Relaxed structures: P4/mmm FeNi(101) on Fm-3m LaS(100)

5 cells of FeNi(101) on 3 of LaS(100), with [10-1] along [011]; the film is strained by −0.4% and −4.2% in the plane and +2.5% along its normal. The learned potential PET-MAD placed the film on the substrate, for up to three pairs of terminations. DFT then relaxed up to 6 Å on each side of the interface, with the rest of the substrate held and the rest of the film rigid, and the same atoms of each slab alone.

The interface (30 Fe, 12 La, 30 Ni and 12 S atoms), relaxed in r2SCAN+rVV10:
84
Lattice="4.1477 0 0 0 12.443 0 0 0 35.84" pbc="T T F"
S 4.146 0.006 6.943
S 4.146 4.153 6.943
S 4.146 8.301 6.943
La 2.072 2.08 7.191
La 2.072 6.227 7.191
La 2.072 10.375 7.191
La 0 0.004 9.988
S 2.072 2.078 9.997
La 0 4.152 9.988
S 2.072 6.226 9.997
La 0 8.3 9.988
S 2.072 10.374 9.997
La 2.091 2.074 12.872
La 2.09 6.225 12.877
La 2.091 10.375 12.871
S 0.017 0.003 12.973
S 0.017 4.152 13.008
S 0.017 8.297 13.007
S 2.108 2.048 15.767
S 2.106 6.225 15.759
S 2.108 10.4 15.766
La 0.034 0.002 16.005
La 0.027 4.123 16.101
La 0.027 8.326 16.098
Fe 2.089 6.234 18.246
Fe 2.103 1.291 18.401
Fe 2.104 11.181 18.411
Ni 0.051 0.014 18.729
Ni 0.019 2.502 18.71
Fe 2.099 3.766 18.74
Ni 0.019 5.013 18.739
Ni 0.019 7.457 18.739
Fe 2.099 8.704 18.734
Ni 0.019 9.968 18.709
Ni 2.629 0.014 20.619
Fe 0.595 1.267 20.727
Ni 2.656 2.481 20.704
Ni 2.662 5.013 20.714
Fe 0.629 6.234 20.721
Ni 2.661 7.456 20.712
Ni 2.656 9.987 20.703
Fe 0.594 11.202 20.728
Fe 0.583 3.738 20.758
Fe 0.583 8.732 20.757
Ni 1.224 0.013 22.767
Fe 3.293 1.246 22.785
Ni 1.226 2.496 22.787
Fe 3.296 3.744 22.787
Ni 1.227 4.992 22.785
Fe 3.302 6.234 22.811
Ni 1.227 7.476 22.784
Fe 3.296 8.724 22.786
Ni 1.226 9.972 22.787
Fe 3.293 11.222 22.784
Ni 3.986 0.012 24.851
Fe 1.913 1.256 24.851
Ni 3.986 2.501 24.851
Fe 1.913 3.745 24.851
Ni 3.986 4.989 24.851
Fe 1.913 6.234 24.851
Ni 3.986 7.478 24.851
Fe 1.913 8.722 24.851
Ni 3.986 9.967 24.851
Fe 1.913 11.211 24.851
Ni 2.605 0.012 26.943
Fe 0.531 1.256 26.943
Ni 2.605 2.501 26.943
Fe 0.531 3.745 26.943
Ni 2.605 4.989 26.943
Fe 0.531 6.234 26.943
Ni 2.605 7.478 26.943
Fe 0.531 8.722 26.943
Ni 2.605 9.967 26.943
Fe 0.531 11.211 26.943
Ni 1.224 0.012 29.034
Fe 3.298 1.256 29.034
Ni 1.224 2.501 29.034
Fe 3.298 3.745 29.034
Ni 1.224 4.989 29.034
Fe 3.298 6.234 29.034
Ni 1.224 7.478 29.034
Fe 3.298 8.722 29.034
Ni 1.224 9.967 29.034
Fe 3.298 11.211 29.034

The strained slab of P4/mmm FeNi(101) alone (30 Fe and 30 Ni atoms), relaxed in r2SCAN+rVV10:
60
Lattice="4.1477 0 0 0 12.443 0 0 0 24" pbc="T T F"
Fe 2.443 1.242 6.765
Fe 2.443 3.731 6.765
Fe 2.443 6.219 6.765
Fe 2.443 8.708 6.765
Fe 2.443 11.197 6.765
Ni 0.357 2.486 6.936
Ni 0.357 4.975 6.936
Ni 0.357 7.464 6.936
Ni 0.357 9.952 6.936
Ni 0.357 12.441 6.936
Ni 2.838 2.486 8.856
Ni 2.838 4.975 8.856
Ni 2.838 7.464 8.856
Ni 2.838 9.952 8.856
Ni 2.838 12.441 8.856
Fe 0.778 1.242 8.959
Fe 0.778 3.731 8.959
Fe 0.778 6.219 8.959
Fe 0.778 8.708 8.959
Fe 0.778 11.197 8.959
Fe 3.487 1.242 10.989
Ni 1.424 2.486 10.985
Fe 3.487 3.731 10.989
Ni 1.424 4.975 10.985
Fe 3.487 6.219 10.989
Ni 1.424 7.464 10.985
Fe 3.487 8.708 10.989
Ni 1.424 9.952 10.985
Fe 3.487 11.197 10.989
Ni 1.424 12.441 10.985
Fe 2.112 1.242 13.046
Ni 0.038 2.486 13.046
Fe 2.112 3.731 13.046
Ni 0.038 4.975 13.046
Fe 2.112 6.22 13.046
Ni 0.038 7.464 13.046
Fe 2.112 8.708 13.046
Ni 0.038 9.952 13.046
Fe 2.112 11.197 13.046
Ni 0.038 12.441 13.046
Fe 0.731 1.242 15.137
Ni 2.805 2.486 15.137
Fe 0.731 3.731 15.137
Ni 2.805 4.975 15.137
Fe 0.731 6.22 15.137
Ni 2.805 7.464 15.137
Fe 0.731 8.708 15.137
Ni 2.805 9.952 15.137
Fe 0.731 11.197 15.137
Ni 2.805 12.441 15.137
Fe 3.498 1.242 17.228
Ni 1.424 2.486 17.228
Fe 3.498 3.731 17.228
Ni 1.424 4.975 17.228
Fe 3.498 6.22 17.228
Ni 1.424 7.464 17.228
Fe 3.498 8.708 17.228
Ni 1.424 9.952 17.228
Fe 3.498 11.197 17.228
Ni 1.424 12.441 17.228
